Relaxed structures from a DFT study of N on Ge's site next to Si on Ge's site in Ge (Fd-3m); at the measured lattice

They can include metastable forms, forms that only their symmetry keeps from distorting, and reference structures, such as a clean host or a free molecule. Many lattices were held, and may come from another functional. Learned potentials proposed many of the starting structures, and made any amorphous part.

A supercell with the defect (62 Ge, 1 N and 1 Si atoms, net moment 1 μB), relaxed in r2SCAN:
64
Lattice="-11.3141 0.0001 0 -0.0001 11.3155 0 0 0 -11.3156" pbc="T T T"
Ge -4.853 0.697 -10.673
Ge -2.077 9.354 -10.734
Ge -10.649 0.725 -10.646
Ge -2.073 3.528 -10.618
Ge -7.745 3.56 -10.591
Ge -10.587 6.41 -10.593
Ge -4.927 6.377 -10.633
Ge -7.787 9.217 -10.628
Ge -6.312 2.122 -9.227
Ge -0.672 2.149 -9.168
Ge -3.536 4.936 -9.226
Ge -9.18 4.972 -9.177
Ge -6.378 7.773 -9.231
Ge -0.713 7.857 -9.244
Ge -9.221 10.621 -9.23
Ge -3.513 10.611 -9.193
Ge -7.808 0.712 -7.795
Ge -2.11 0.724 -7.772
Ge -4.928 3.532 -7.778
Ge -7.769 6.38 -7.77
Ge -2.117 6.351 -7.799
Ge -10.614 9.219 -7.781
Ge -4.959 9.184 -7.815
Ge -10.592 3.557 -7.741
Ge -6.369 4.933 -6.372
Ge -9.218 7.777 -6.372
Ge -3.566 7.758 -6.399
Ge -6.393 10.58 -6.404
Ge -9.23 2.117 -6.307
Ge -3.54 2.106 -6.345
Ge -0.722 4.915 -6.301
Ge -0.722 10.611 -6.347
Ge -4.981 0.677 -4.979
Ge -4.954 6.345 -4.958
Ge -7.797 9.184 -4.956
Ge -2.155 9.177 -4.976
Ge -7.781 3.535 -4.929
Ge -10.623 6.377 -4.923
Ge -10.684 0.676 -4.838
Ge -2.151 3.435 -4.824
Ge -6.388 7.753 -3.558
Ge -3.563 10.593 -3.579
Ge -6.343 2.111 -3.545
Ge -9.219 4.936 -3.524
Ge -3.525 4.971 -3.52
Ge -0.722 7.824 -3.53
Ge -9.175 10.608 -3.515
Ge -0.836 1.957 -3.226
Ge -4.964 9.18 -2.153
Ge -7.765 0.725 -2.106
Ge -4.832 3.439 -2.14
Ge -10.621 3.519 -2.073
Ge -7.806 6.359 -2.108
Ge -2.107 6.387 -2.106
Ge -10.743 9.362 -2.107
N -1.795 0.923 -1.772
Si -0.86 10.991 -0.878
Ge -3.221 1.971 -0.823
Ge -9.165 2.145 -0.672
Ge -6.305 4.912 -0.724
Ge -0.678 4.989 -0.683
Ge -3.518 7.826 -0.717
Ge -9.255 7.864 -0.728
Ge -6.339 10.611 -0.722

A supercell with the defect (62 Ge, 1 N and 1 Si atoms, net moment 1 μB), relaxed in HSE06:
64
Lattice="-11.3141 0.0001 0 -0.0001 11.3155 0 0 0 -11.3156" pbc="T T T"
Ge -4.855 0.7 -10.678
Ge -2.077 9.355 -10.737
Ge -10.652 0.721 -10.647
Ge -2.068 3.528 -10.616
Ge -7.747 3.553 -10.593
Ge -10.593 6.407 -10.597
Ge -4.927 6.375 -10.628
Ge -7.785 9.212 -10.624
Ge -6.309 2.123 -9.225
Ge -0.673 2.143 -9.168
Ge -3.532 4.937 -9.224
Ge -9.186 4.965 -9.184
Ge -6.375 7.772 -9.224
Ge -0.712 7.858 -9.246
Ge -9.221 10.618 -9.231
Ge -3.518 10.609 -9.198
Ge -7.81 0.713 -7.795
Ge -2.116 0.719 -7.777
Ge -4.929 3.536 -7.776
Ge -7.775 6.373 -7.776
Ge -2.115 6.353 -7.797
Ge -10.611 9.215 -7.779
Ge -4.959 9.185 -7.81
Ge -10.594 3.551 -7.739
Ge -6.369 4.939 -6.372
Ge -9.21 7.777 -6.371
Ge -3.561 7.761 -6.396
Ge -6.391 10.587 -6.403
Ge -0.72 10.612 -6.353
Ge -9.23 2.117 -6.302
Ge -3.536 2.11 -6.348
Ge -0.719 4.916 -6.299
Ge -4.98 0.685 -4.98
Ge -4.956 6.351 -4.956
Ge -7.793 9.185 -4.956
Ge -2.148 9.178 -4.977
Ge -7.777 3.535 -4.929
Ge -10.618 6.377 -4.924
Ge -10.691 0.679 -4.837
Ge -2.146 3.434 -4.822
Ge -6.383 7.76 -3.551
Ge -3.561 10.595 -3.582
Ge -6.344 2.112 -3.539
Ge -9.215 4.936 -3.525
Ge -3.529 4.968 -3.526
Ge -0.719 7.823 -3.53
Ge -9.18 10.606 -3.522
Ge -0.842 1.955 -3.218
Ge -7.772 0.72 -2.111
Ge -4.829 3.438 -2.135
Ge -10.62 3.52 -2.074
Ge -7.803 6.361 -2.109
Ge -2.114 6.385 -2.112
Ge -4.962 9.184 -2.146
Ge -10.746 9.364 -2.107
N -1.796 0.933 -1.771
Si -0.866 10.995 -0.881
Ge -3.213 1.969 -0.824
Ge -9.167 2.14 -0.675
Ge -6.304 4.912 -0.72
Ge -0.683 4.99 -0.689
Ge -3.518 7.825 -0.716
Ge -9.257 7.863 -0.727
Ge -6.345 10.612 -0.721

A supercell with the defect (62 Ge, 1 N and 1 Si atoms, net moment 1 μB), relaxed in PBEsol:
64
Lattice="-11.3141 0.0001 0 -0.0001 11.3155 0 0 0 -11.3156" pbc="T T T"
Ge -10.718 0.707 -10.712
Ge -2.073 9.326 -10.724
Ge -4.892 0.715 -10.648
Ge -7.768 3.549 -10.6
Ge -2.106 3.498 -10.639
Ge -10.599 6.389 -10.61
Ge -4.942 6.382 -10.605
Ge -7.79 9.209 -10.61
Ge -9.239 10.633 -9.251
Ge -6.336 2.135 -9.208
Ge -0.697 2.129 -9.193
Ge -3.535 4.945 -9.218
Ge -9.191 4.966 -9.187
Ge -6.369 7.795 -9.195
Ge -0.705 7.842 -9.243
Ge -3.518 10.614 -9.206
Ge -7.795 0.701 -7.773
Ge -2.119 0.712 -7.778
Ge -10.605 3.538 -7.766
Ge -4.942 3.547 -7.775
Ge -7.774 6.373 -7.774
Ge -2.121 6.375 -7.773
Ge -10.599 9.207 -7.791
Ge -4.943 9.204 -7.781
Ge -3.537 2.122 -6.364
Ge -6.362 4.959 -6.359
Ge -9.191 7.786 -6.366
Ge -0.702 10.608 -6.37
Ge -9.217 2.127 -6.326
Ge -0.709 4.922 -6.321
Ge -3.535 7.821 -6.342
Ge -6.324 10.618 -6.339
Ge -10.659 0.673 -4.879
Ge -4.881 0.716 -4.875
Ge -7.777 3.537 -4.937
Ge -2.153 3.458 -4.859
Ge -10.604 6.365 -4.938
Ge -4.94 6.373 -4.947
Ge -7.767 9.197 -4.949
Ge -2.103 9.242 -4.898
Ge -6.352 2.13 -3.531
Ge -9.218 4.926 -3.525
Ge -3.536 4.963 -3.521
Ge -6.333 7.809 -3.533
Ge -0.696 7.793 -3.53
Ge -9.178 10.6 -3.523
Ge -3.321 10.777 -3.366
Ge -0.862 1.924 -3.326
Ge -7.771 0.713 -2.112
Ge -10.662 3.476 -2.075
Ge -4.883 3.476 -2.117
Ge -7.795 6.374 -2.103
Ge -2.119 6.378 -2.112
Ge -10.718 9.312 -2.11
Ge -4.891 9.251 -2.116
N -2.028 0.648 -2.048
Si -0.904 10.884 -0.969
Ge -3.325 1.968 -0.858
Ge -9.181 2.124 -0.685
Ge -6.324 4.94 -0.703
Ge -0.704 4.969 -0.693
Ge -3.518 7.81 -0.698
Ge -9.24 7.853 -0.718
Ge -6.35 10.617 -0.7

A supercell with the defect (62 Ge, 1 N and 1 Si atoms, net moment 1 μB), relaxed in RPBE:
64
Lattice="-11.3141 0.0001 0 -0.0001 11.3155 0 0 0 -11.3156" pbc="T T T"
Ge -10.721 0.702 -10.715
Ge -2.064 9.333 -10.731
Ge -4.892 0.718 -10.647
Ge -7.767 3.55 -10.599
Ge -2.109 3.5 -10.636
Ge -10.599 6.39 -10.609
Ge -4.941 6.384 -10.606
Ge -7.789 9.21 -10.611
Ge -9.24 10.634 -9.253
Ge -6.337 2.132 -9.206
Ge -0.697 2.127 -9.193
Ge -3.535 4.947 -9.216
Ge -9.192 4.965 -9.187
Ge -6.37 7.794 -9.195
Ge -0.707 7.844 -9.244
Ge -3.516 10.612 -9.209
Ge -7.797 0.702 -7.775
Ge -2.119 0.712 -7.777
Ge -10.605 3.538 -7.767
Ge -4.942 3.547 -7.774
Ge -7.774 6.373 -7.775
Ge -2.119 6.377 -7.775
Ge -10.599 9.208 -7.791
Ge -4.942 9.204 -7.784
Ge -3.538 2.121 -6.362
Ge -6.363 4.959 -6.358
Ge -9.192 7.785 -6.366
Ge -0.703 10.607 -6.368
Ge -9.218 2.125 -6.325
Ge -0.711 4.921 -6.32
Ge -3.534 7.819 -6.344
Ge -6.325 10.62 -6.341
Ge -7.767 9.196 -4.95
Ge -10.657 0.677 -4.881
Ge -4.882 0.712 -4.876
Ge -7.777 3.537 -4.937
Ge -2.148 3.457 -4.859
Ge -10.604 6.366 -4.938
Ge -4.94 6.372 -4.947
Ge -2.108 9.239 -4.899
Ge -6.352 2.129 -3.529
Ge -9.218 4.925 -3.524
Ge -3.537 4.961 -3.521
Ge -6.334 7.807 -3.532
Ge -0.696 7.793 -3.528
Ge -9.18 10.598 -3.523
Ge -3.325 10.771 -3.37
Ge -0.854 1.928 -3.328
Ge -7.772 0.712 -2.113
Ge -10.658 3.48 -2.077
Ge -4.883 3.476 -2.113
Ge -7.796 6.375 -2.103
Ge -2.12 6.378 -2.112
Ge -10.72 9.315 -2.104
Ge -4.891 9.251 -2.12
N -2.02 0.645 -2.045
Si -0.899 10.881 -0.966
Ge -3.33 1.972 -0.851
Ge -9.181 2.122 -0.683
Ge -6.325 4.942 -0.705
Ge -0.705 4.968 -0.691
Ge -3.516 7.813 -0.697
Ge -9.241 7.854 -0.72
Ge -6.35 10.617 -0.701
